Relaxed structures: P4/nmm CaHCl(001) on C2/m Ga2O3(100)

5 cells of CaHCl(001) on 4 of Ga2O3(100), with [2-10] along [021]; the film is strained by +1.0% and −3.5% in the plane and +2.2% along its normal. The learned potential PET-MAD placed the film on the substrate, for up to three pairs of terminations. DFT then relaxed up to 6 Å on each side of the interface, with the rest of the substrate held and the rest of the film rigid, and the same atoms of each slab alone.

The interface (30 Ca, 30 Cl, 64 Ga, 30 H and 96 O atoms), relaxed in r2SCAN+rVV10:
250
Lattice="6.0793 5.807 0 -6.0793 5.807 0 0 0 57.6" pbc="T T F"
O -4.56 4.522 7.037
O -1.52 4.522 7.037
O 1.52 4.522 7.037
O 4.559 4.522 7.037
O -4.562 7.026 7.019
O -1.522 7.026 7.019
O 1.518 7.026 7.019
O 4.557 7.026 7.019
Ga -3.042 5.777 7.296
Ga -0.002 5.777 7.296
Ga 3.038 5.777 7.296
Ga -0.002 11.584 7.296
Ga -1.52 2.866 7.896
Ga 1.519 2.866 7.896
Ga -1.52 8.673 7.896
Ga 1.519 8.673 7.896
O 0 2.854 8.958
O -3.04 8.661 8.958
O 0 8.661 8.958
O 3.039 8.661 8.958
O -3.04 5.8 9.186
O 0 5.8 9.186
O 3.04 5.8 9.186
O 0 11.607 9.186
Ga -4.559 5.769 10.201
Ga -1.52 5.769 10.201
Ga 1.52 5.769 10.201
Ga 4.559 5.769 10.201
Ga -3.042 2.958 10.907
Ga -0.002 2.958 10.907
Ga 3.038 2.958 10.907
Ga -0.002 8.765 10.907
O -1.522 4.153 11.042
O 1.518 4.153 11.042
O -1.522 9.96 11.042
O 1.518 9.96 11.042
O -1.521 1.573 11.111
O 1.519 1.573 11.111
O -1.521 7.38 11.111
O 1.519 7.38 11.111
O 0 2.749 12.93
O -3.04 8.556 12.93
O 0 8.556 12.93
O 3.04 8.556 12.93
O 0 0.141 13.018
O -3.04 5.948 13.018
O 0 5.948 13.018
O 3.04 5.948 13.018
Ga -4.559 7.16 13.098
Ga -1.52 7.16 13.098
Ga 1.52 7.16 13.098
Ga 4.559 7.16 13.098
Ga -3.04 4.341 13.906
Ga 0 4.341 13.906
Ga 3.04 4.341 13.906
Ga 0 10.148 13.906
O -1.52 4.299 14.945
O 1.52 4.299 14.945
O -1.52 10.106 14.945
O 1.52 10.106 14.945
O -1.52 1.485 15.029
O 1.52 1.485 15.029
O -1.52 7.292 15.029
O 1.52 7.292 15.029
Ga 0 1.442 16.067
Ga -3.04 7.249 16.067
Ga 0 7.249 16.067
Ga 3.04 7.249 16.067
Ga -4.559 4.431 16.875
Ga -1.52 4.431 16.875
Ga 1.52 4.431 16.875
Ga 4.559 4.431 16.875
O -3.04 3.035 17.043
O 0 3.035 17.043
O 3.04 3.035 17.043
O -3.04 5.643 16.955
O 0 5.643 16.955
O 3.04 5.643 16.955
O 0 8.842 17.043
O 0 11.45 16.955
O -1.52 4.206 18.872
O 1.52 4.206 18.872
O -1.52 10.013 18.872
O 1.52 10.013 18.872
O -1.52 1.599 18.96
O 1.52 1.599 18.96
Ga 0 2.811 19.04
O -1.52 7.405 18.96
O 1.52 7.405 18.96
Ga -3.04 8.618 19.04
Ga 0 8.618 19.04
Ga 3.04 8.618 19.04
Ga -4.559 5.799 19.847
Ga -1.52 5.799 19.847
Ga 1.52 5.799 19.847
Ga 4.559 5.799 19.847
O -3.04 5.756 20.886
O 0 5.756 20.886
O 3.04 5.756 20.886
O 0 11.563 20.886
O -3.04 2.943 20.97
O 0 2.943 20.97
O 3.04 2.943 20.97
O 0 8.749 20.97
Ga -1.52 2.9 22.009
Ga 1.52 2.9 22.009
Ga -1.52 8.707 22.009
Ga 1.52 8.707 22.009
Ga 0 0.081 22.817
Ga -3.04 5.888 22.817
Ga 0 5.888 22.817
Ga 3.04 5.888 22.817
O -4.559 7.1 22.896
O -1.52 7.1 22.896
O 1.52 7.1 22.896
O 4.559 7.1 22.896
O -4.559 4.492 22.985
O -1.52 4.492 22.985
O 1.52 4.492 22.985
O 4.559 4.492 22.985
O -3.046 5.665 24.803
O 0.002 5.659 24.799
O 3.046 5.666 24.803
O -0.002 11.479 24.808
O -3.034 3.085 24.875
O 0.004 3.076 24.881
O 3.035 3.083 24.87
O -0.003 8.899 24.866
Ga -1.515 4.277 24.993
Ga 1.521 4.279 24.999
Ga -1.524 10.09 24.999
Ga 1.52 10.089 24.993
Ga 0.002 1.468 25.744
Ga -3.06 7.278 25.718
Ga 0 7.279 25.695
Ga 3.062 7.276 25.719
O -1.524 7.24 26.7
O 1.525 7.247 26.7
O -4.561 7.241 26.765
O 4.564 7.25 26.765
O -4.568 4.396 26.934
O -1.51 4.371 26.934
O 1.532 4.372 26.944
O 4.55 4.394 26.944
Ga -3.039 4.371 27.974
Ga 0.009 4.358 27.995
Ga 3.041 4.371 28.02
Ga -0.007 10.192 27.996
Ga -1.513 7.256 28.58
Ga 1.515 7.279 28.58
Ga -1.527 1.476 28.674
Ga -4.549 7.254 28.674
O 0.015 6.022 28.82
O -0.013 8.518 28.802
O 3.018 8.539 28.845
O -0.01 0.2 28.921
O 0.013 2.726 28.901
O -3.016 6 28.865
O 3.026 6.028 28.882
O -3.024 8.513 28.865
Cl -1.783 2.014 31.705
Cl -4.258 6.761 31.709
Cl 3.062 4.383 31.782
Cl -0.627 5.56 31.805
Cl 0.671 9.02 31.794
Ca 0.626 3.231 32.896
Ca -3.019 4.387 32.888
Ca 5.497 5.542 32.891
Ca 1.852 6.697 32.937
Ca -1.808 7.883 32.939
H 0.021 1.483 34.212
H 2.445 2.643 34.228
H -1.203 3.792 34.21
H -4.833 4.98 34.208
H 1.232 4.961 34.232
H -2.433 6.13 34.221
H 3.678 6.13 34.225
H 0.023 7.291 34.237
H 2.476 8.45 34.22
H -1.186 9.62 34.231
Ca -0.593 5.544 35.545
Ca 0.637 9.036 35.546
Ca -1.797 2.062 35.556
Ca 3.062 4.387 35.554
Ca -4.239 6.711 35.557
Cl 0.63 3.225 36.625
Cl -3.018 4.387 36.625
Cl 5.493 5.548 36.625
Cl 1.846 6.71 36.625
Cl -1.802 7.871 36.625
Cl -1.8 2.066 38.73
Cl 3.063 4.389 38.73
Cl -0.584 5.55 38.73
Cl -4.232 6.711 38.73
Cl 0.632 9.034 38.73
Ca 0.631 3.226 39.818
Ca -3.017 4.387 39.818
Ca 5.494 5.549 39.818
Ca 1.846 6.71 39.818
Ca -1.801 7.872 39.818
H 0.022 1.485 41.157
H 2.456 2.643 41.155
H -1.192 3.804 41.155
H -4.839 4.966 41.155
H 1.238 4.969 41.157
H -2.41 6.131 41.157
H 3.672 6.127 41.155
H 0.024 7.288 41.155
H 2.454 8.454 41.157
H -1.194 9.615 41.157
Ca -1.803 2.064 42.494
Ca 3.061 4.387 42.494
Ca -0.587 5.548 42.494
Ca -4.234 6.709 42.494
Ca 0.629 9.032 42.494
Cl 0.63 3.225 43.581
Cl -3.018 4.387 43.581
Cl 5.493 5.548 43.581
Cl 1.846 6.71 43.581
Cl -1.802 7.871 43.581
Cl -1.8 2.066 45.687
Cl 3.063 4.389 45.687
Cl -0.584 5.55 45.687
Cl -4.232 6.711 45.687
Cl 0.632 9.034 45.687
Ca 0.628 3.228 46.771
Ca -3.02 4.389 46.771
Ca 5.491 5.55 46.771
Ca 1.844 6.712 46.771
Ca -1.804 7.873 46.771
H 0.021 1.486 48.1
H 2.454 2.649 48.098
H -1.194 3.81 48.098
H -4.841 4.971 48.098
H 1.237 4.97 48.1
H -2.411 6.132 48.1
H 3.67 6.133 48.098
H 0.022 7.294 48.098
H 2.453 8.454 48.1
H -1.195 9.616 48.1
Ca -1.802 2.07 49.422
Ca 3.062 4.393 49.422
Ca -0.586 5.554 49.422
Ca -4.233 6.715 49.422
Ca 0.63 9.038 49.422
Cl 0.631 3.233 50.592
Cl -3.017 4.394 50.592
Cl 5.494 5.556 50.592
Cl 1.847 6.717 50.592
Cl -1.801 7.879 50.592

The strained slab of P4/nmm CaHCl(001) alone (30 Ca, 30 Cl and 30 H atoms), relaxed in r2SCAN+rVV10:
90
Lattice="6.0793 5.807 0 -6.0793 5.807 0 0 0 32" pbc="T T F"
Cl -1.795 2.07 6.562
Cl 3.066 4.392 6.562
Cl -0.582 5.554 6.563
Cl -4.231 6.715 6.563
Cl 0.637 9.038 6.563
Ca 0.633 3.23 7.734
Ca -3.013 4.391 7.734
Ca 5.5 5.553 7.734
Ca 1.85 6.714 7.735
Ca -1.798 7.876 7.736
H 0.028 1.486 9.057
H 2.458 2.648 9.055
H -1.189 3.81 9.055
H -4.837 4.971 9.056
H 1.243 4.97 9.057
H -2.405 6.132 9.056
H 3.675 6.132 9.055
H 0.026 7.294 9.056
H 2.46 8.453 9.057
H -1.188 9.616 9.057
Ca -1.796 2.066 10.384
Ca 3.068 4.39 10.384
Ca -0.58 5.551 10.384
Ca -4.228 6.712 10.384
Ca 0.636 9.035 10.385
Cl 0.635 3.226 11.471
Cl -3.012 4.387 11.471
Cl 5.499 5.549 11.471
Cl 1.851 6.71 11.471
Cl -1.796 7.872 11.471
Cl -1.795 2.066 13.576
Cl 3.069 4.389 13.576
Cl -0.579 5.551 13.576
Cl -4.226 6.712 13.576
Cl 0.637 9.035 13.576
Ca 0.636 3.227 14.664
Ca -3.012 4.388 14.664
Ca 5.499 5.549 14.664
Ca 1.852 6.711 14.664
Ca -1.796 7.872 14.664
H 0.028 1.486 16.003
H 2.461 2.643 16.001
H -1.186 3.805 16.001
H -4.834 4.966 16.001
H 1.243 4.97 16.003
H -2.404 6.131 16.003
H 3.677 6.128 16.001
H 0.03 7.289 16.001
H 2.459 8.454 16.003
H -1.188 9.615 16.003
Ca -1.797 2.064 17.34
Ca 3.066 4.387 17.34
Ca -0.581 5.549 17.34
Ca -4.229 6.71 17.34
Ca 0.634 9.033 17.34
Cl 0.635 3.226 18.427
Cl -3.012 4.387 18.427
Cl 5.499 5.549 18.427
Cl 1.851 6.71 18.427
Cl -1.796 7.872 18.427
Cl -1.795 2.066 20.533
Cl 3.069 4.389 20.533
Cl -0.579 5.551 20.533
Cl -4.226 6.712 20.533
Cl 0.637 9.035 20.533
Ca 0.633 3.228 21.617
Ca -3.014 4.39 21.617
Ca 5.497 5.551 21.617
Ca 1.849 6.712 21.617
Ca -1.798 7.874 21.617
H 0.027 1.487 22.946
H 2.459 2.649 22.944
H -1.188 3.811 22.944
H -4.836 4.972 22.944
H 1.242 4.971 22.946
H -2.405 6.132 22.946
H 3.675 6.133 22.944
H 0.028 7.295 22.944
H 2.458 8.455 22.946
H -1.189 9.617 22.946
Ca -1.796 2.071 24.268
Ca 3.067 4.393 24.268
Ca -0.58 5.555 24.268
Ca -4.228 6.716 24.268
Ca 0.636 9.039 24.268
Cl 0.636 3.234 25.438
Cl -3.011 4.395 25.438
Cl 5.5 5.556 25.438
Cl 1.852 6.718 25.438
Cl -1.796 7.879 25.438
